Relaxed structures: P4/nmm Ta2Se(001) on R-3m RbHoS2(0001)

10 cells of Ta2Se(001) on 8 of RbHoS2(0001), with [100] along [1-100]; the film is strained by +3.5% and −4.4% in the plane and +1.0% along its normal. The learned potential PET-MAD placed the film on the substrate, for up to three pairs of terminations. DFT then relaxed up to 6 Å on each side of the interface, with the rest of the substrate held and the rest of the film rigid, and the same atoms of each slab alone.

The interface (24 Ho, 24 Rb, 48 S, 40 Se and 80 Ta atoms), relaxed in r2SCAN+rVV10:
216
Lattice="-6.0337 -3.4836 0 8.0449 -13.9343 0 0 0 56" pbc="T T F"
Rb 3.998 -13.948 6.779
Rb 1.987 -10.465 6.779
Rb -0.024 -6.981 6.779
Rb -2.035 -3.498 6.779
S 6.025 -15.098 8.835
S 4.013 -11.615 8.835
S 2.002 -8.131 8.835
S -0.009 -4.648 8.835
S 2.012 -15.092 8.858
S 0.001 -11.609 8.858
S -2.011 -8.125 8.858
S -4.022 -4.642 8.858
Ho 4 -16.267 10.342
Ho 1.989 -12.784 10.342
Ho 6.044 -12.768 10.304
Ho -0.022 -9.3 10.342
Ho 4.033 -9.284 10.304
Ho -2.034 -5.817 10.342
Ho 2.021 -5.801 10.304
Ho 0.01 -2.317 10.304
S 4.033 -13.925 11.818
S 8.029 -13.941 11.817
S 6.018 -10.457 11.817
S 2.022 -10.442 11.818
S 0.01 -6.958 11.818
S 4.006 -6.974 11.817
S -2.001 -3.474 11.818
S 1.995 -3.49 11.817
Rb 2.011 -15.095 14.131
Rb 0 -11.612 14.131
Rb 4.022 -11.612 14.131
Rb -2.011 -8.128 14.131
Rb 2.011 -8.128 14.131
Rb -4.022 -4.645 14.131
Rb 0 -4.645 14.131
Rb -2.011 -1.161 14.131
S 2.011 -12.773 16.468
S 6.034 -12.773 16.468
S 0 -9.29 16.468
S 4.022 -9.29 16.468
S -2.011 -5.806 16.468
S 2.011 -5.806 16.468
S -4.022 -2.322 16.468
S 0 -2.322 16.468
Ho 4.022 -13.934 17.933
Ho 2.011 -10.451 17.933
Ho 6.034 -10.451 17.933
Ho 0 -6.967 17.933
Ho 4.022 -6.967 17.933
Ho -2.011 -3.484 17.933
Ho 2.011 -3.484 17.933
Ho 0 0 17.933
S 2.011 -15.095 19.398
S 0 -11.612 19.398
S 4.022 -11.612 19.398
S -2.011 -8.128 19.398
S 2.011 -8.128 19.398
S -4.022 -4.645 19.398
S 0 -4.645 19.398
S -2.011 -1.161 19.398
Rb 2.011 -12.773 21.735
Rb 6.034 -12.773 21.735
Rb 0 -9.29 21.735
Rb 4.022 -9.29 21.735
Rb -2.011 -5.806 21.735
Rb 2.011 -5.806 21.735
Rb -4.022 -2.322 21.735
Rb 0 -2.322 21.735
S 0.012 -13.931 24.053
S 4.015 -13.94 24.053
S 2.009 -10.457 24.051
S -1.993 -10.443 24.052
S -4.006 -6.958 24.052
S -0.002 -6.969 24.05
S -6.024 -3.477 24.052
S -2.018 -3.485 24.051
Ho 1.994 -15.107 25.548
Ho 6.052 -15.083 25.517
Ho -0.01 -11.621 25.545
Ho 4.045 -11.605 25.518
Ho -2.018 -8.133 25.545
Ho 2.037 -8.118 25.513
Ho -4.035 -4.651 25.545
Ho 0.022 -4.629 25.513
S 4.026 -16.248 26.97
S 2.023 -12.777 26.971
S 6.034 -12.778 26.979
S 0.018 -9.289 26.972
S 4.029 -9.289 26.963
S -2.003 -5.791 26.972
S 2.022 -5.801 26.955
S 0.004 -2.32 26.964
Rb 2.051 -10.476 29.048
Rb 0.024 -6.95 29.02
Rb 4.028 -13.936 29.079
Rb -2.013 -3.438 29.052
Se 3.422 -16.192 31.95
Se 6.431 -14.454 31.938
Se 4.82 -11.663 31.94
Se 1.809 -13.399 31.954
Se 0.193 -10.616 31.976
Se 3.215 -8.871 31.961
Se -1.417 -7.835 31.988
Se 1.612 -6.088 31.972
Se -3.018 -5.054 31.971
Se 0.001 -3.304 31.959
Ta 1.1 -15.672 33.195
Ta 4.126 -13.925 33.212
Ta -0.51 -12.891 33.203
Ta 2.52 -11.139 33.214
Ta -2.116 -10.1 33.215
Ta 0.906 -8.354 33.217
Ta -3.732 -7.311 33.213
Ta -0.701 -5.562 33.216
Ta -5.334 -4.519 33.201
Ta -2.316 -2.779 33.212
Ta 3.414 -16.192 34.819
Ta 6.436 -14.45 34.817
Ta 1.807 -13.407 34.82
Ta 4.828 -11.664 34.816
Ta 0.199 -10.621 34.826
Ta 3.217 -8.877 34.823
Ta -1.411 -7.831 34.829
Ta 1.607 -6.09 34.826
Ta -3.021 -5.045 34.824
Ta -0.003 -3.3 34.822
Ta 1.104 -15.67 36.368
Ta 4.121 -13.928 36.368
Ta -0.505 -12.883 36.368
Ta 2.512 -11.141 36.368
Ta -2.114 -10.096 36.368
Ta 0.903 -8.354 36.368
Ta -3.723 -7.309 36.368
Ta -0.706 -5.568 36.368
Ta -5.332 -4.523 36.368
Ta -2.315 -2.781 36.368
Ta 3.417 -16.191 38.004
Ta 6.434 -14.449 38.004
Ta 1.808 -13.404 38.004
Ta 4.825 -11.662 38.004
Ta 0.199 -10.617 38.004
Ta 3.216 -8.876 38.004
Ta -1.41 -7.83 38.004
Ta 1.607 -6.089 38.004
Ta -3.019 -5.044 38.004
Ta -0.002 -3.302 38.004
Se 1.102 -15.673 39.232
Se 4.119 -13.931 39.232
Se -0.507 -12.886 39.232
Se 2.51 -11.144 39.232
Se -2.116 -10.099 39.232
Se 0.901 -8.357 39.232
Se -3.725 -7.312 39.232
Se -0.708 -5.57 39.232
Se -5.334 -4.525 39.232
Se -2.317 -2.783 39.232
Se 3.418 -16.194 42.052
Se 6.435 -14.452 42.052
Se 1.809 -13.407 42.052
Se 4.826 -11.665 42.052
Se 0.2 -10.62 42.052
Se 3.217 -8.879 42.052
Se -1.409 -7.833 42.052
Se 1.608 -6.092 42.052
Se -3.018 -5.047 42.052
Se -0.001 -3.305 42.052
Ta 1.106 -15.669 43.28
Ta 4.123 -13.928 43.28
Ta -0.503 -12.883 43.28
Ta 2.514 -11.141 43.28
Ta -2.112 -10.096 43.28
Ta 0.905 -8.354 43.28
Ta -3.721 -7.309 43.28
Ta -0.704 -5.567 43.28
Ta -5.33 -4.522 43.28
Ta -2.313 -2.78 43.28
Ta 3.418 -16.193 44.914
Ta 6.435 -14.451 44.914
Ta 1.809 -13.406 44.914
Ta 4.826 -11.664 44.914
Ta 0.2 -10.619 44.914
Ta 3.217 -8.877 44.914
Ta -1.409 -7.832 44.914
Ta 1.608 -6.09 44.914
Ta -3.018 -5.045 44.914
Ta -0.001 -3.304 44.914
Ta 1.106 -15.669 46.447
Ta 4.123 -13.927 46.447
Ta -0.503 -12.882 46.447
Ta 2.514 -11.14 46.447
Ta -2.112 -10.095 46.447
Ta 0.905 -8.354 46.447
Ta -3.721 -7.308 46.447
Ta -0.704 -5.567 46.447
Ta -5.33 -4.522 46.447
Ta -2.313 -2.78 46.447
Ta 3.415 -16.193 48.06
Ta 6.432 -14.451 48.06
Ta 1.806 -13.406 48.06
Ta 4.823 -11.665 48.06
Ta 0.197 -10.62 48.06
Ta 3.214 -8.878 48.06
Ta -1.412 -7.833 48.06
Ta 1.605 -6.091 48.06
Ta -3.021 -5.046 48.06
Ta -0.004 -3.304 48.06
Se 1.101 -15.67 49.279
Se 4.118 -13.928 49.279
Se -0.508 -12.883 49.279
Se 2.509 -11.141 49.279
Se -2.117 -10.096 49.279
Se 0.9 -8.355 49.279
Se -3.726 -7.309 49.279
Se -0.709 -5.568 49.279
Se -5.335 -4.523 49.279
Se -2.318 -2.781 49.279

The strained slab of P4/nmm Ta2Se(001) alone (40 Se and 80 Ta atoms), relaxed in r2SCAN+rVV10:
120
Lattice="-6.0337 -3.4836 0 8.0449 -13.9343 0 0 0 30.72" pbc="T T F"
Se 3.429 -16.191 6.67
Se 6.445 -14.449 6.67
Se 1.82 -13.404 6.67
Se 4.837 -11.662 6.67
Se 0.211 -10.617 6.67
Se 3.228 -8.875 6.67
Se -1.398 -7.83 6.67
Se 1.619 -6.088 6.67
Se -3.007 -5.043 6.67
Se 0.009 -3.301 6.67
Ta 1.115 -15.668 7.921
Ta 4.132 -13.927 7.921
Ta -0.494 -12.881 7.921
Ta 2.523 -11.14 7.921
Ta -2.103 -10.095 7.921
Ta 0.914 -8.353 7.921
Ta -3.712 -7.308 7.921
Ta -0.695 -5.566 7.921
Ta -5.321 -4.521 7.921
Ta -2.304 -2.779 7.921
Ta 3.429 -16.191 9.539
Ta 6.446 -14.45 9.539
Ta 1.82 -13.405 9.539
Ta 4.837 -11.663 9.539
Ta 0.211 -10.618 9.539
Ta 3.228 -8.876 9.539
Ta -1.398 -7.831 9.539
Ta 1.619 -6.089 9.539
Ta -3.007 -5.044 9.539
Ta 0.01 -3.302 9.539
Ta 1.116 -15.669 11.088
Ta 4.133 -13.927 11.088
Ta -0.493 -12.882 11.088
Ta 2.524 -11.14 11.088
Ta -2.102 -10.095 11.088
Ta 0.915 -8.354 11.088
Ta -3.711 -7.308 11.088
Ta -0.694 -5.567 11.088
Ta -5.32 -4.522 11.088
Ta -2.303 -2.78 11.088
Ta 3.429 -16.19 12.724
Ta 6.446 -14.448 12.724
Ta 1.82 -13.403 12.724
Ta 4.837 -11.661 12.724
Ta 0.211 -10.616 12.724
Ta 3.227 -8.874 12.724
Ta -1.398 -7.829 12.724
Ta 1.618 -6.088 12.724
Ta -3.007 -5.043 12.724
Ta 0.009 -3.301 12.724
Se 1.114 -15.672 13.952
Se 4.131 -13.93 13.952
Se -0.495 -12.885 13.952
Se 2.522 -11.143 13.952
Se -2.104 -10.098 13.952
Se 0.913 -8.356 13.952
Se -3.713 -7.311 13.952
Se -0.696 -5.569 13.952
Se -5.322 -4.524 13.952
Se -2.305 -2.782 13.952
Se 3.43 -16.193 16.772
Se 6.447 -14.451 16.772
Se 1.821 -13.406 16.772
Se 4.838 -11.664 16.772
Se 0.212 -10.619 16.772
Se 3.229 -8.877 16.772
Se -1.397 -7.832 16.772
Se 1.62 -6.091 16.772
Se -3.006 -5.046 16.772
Se 0.011 -3.304 16.772
Ta 1.118 -15.668 18
Ta 4.135 -13.927 18
Ta -0.491 -12.882 18
Ta 2.526 -11.14 18
Ta -2.1 -10.095 18
Ta 0.917 -8.353 18
Ta -3.709 -7.308 18
Ta -0.692 -5.566 18
Ta -5.318 -4.521 18
Ta -2.301 -2.779 18
Ta 3.43 -16.192 19.634
Ta 6.447 -14.45 19.634
Ta 1.821 -13.405 19.634
Ta 4.838 -11.663 19.634
Ta 0.212 -10.618 19.634
Ta 3.229 -8.876 19.634
Ta -1.397 -7.831 19.634
Ta 1.62 -6.089 19.634
Ta -3.006 -5.044 19.634
Ta 0.011 -3.303 19.634
Ta 1.118 -15.668 21.166
Ta 4.135 -13.926 21.166
Ta -0.491 -12.881 21.166
Ta 2.526 -11.139 21.166
Ta -2.1 -10.094 21.166
Ta 0.917 -8.352 21.166
Ta -3.709 -7.307 21.166
Ta -0.692 -5.566 21.166
Ta -5.318 -4.521 21.166
Ta -2.301 -2.779 21.166
Ta 3.427 -16.192 22.78
Ta 6.444 -14.45 22.78
Ta 1.818 -13.405 22.78
Ta 4.835 -11.664 22.78
Ta 0.209 -10.619 22.78
Ta 3.226 -8.877 22.78
Ta -1.4 -7.832 22.78
Ta 1.617 -6.09 22.78
Ta -3.009 -5.045 22.78
Ta 0.008 -3.303 22.78
Se 1.113 -15.669 23.999
Se 4.13 -13.927 23.999
Se -0.496 -12.882 23.999
Se 2.521 -11.14 23.999
Se -2.105 -10.095 23.999
Se 0.912 -8.354 23.999
Se -3.714 -7.308 23.999
Se -0.697 -5.567 23.999
Se -5.323 -4.522 23.999
Se -2.306 -2.78 23.999
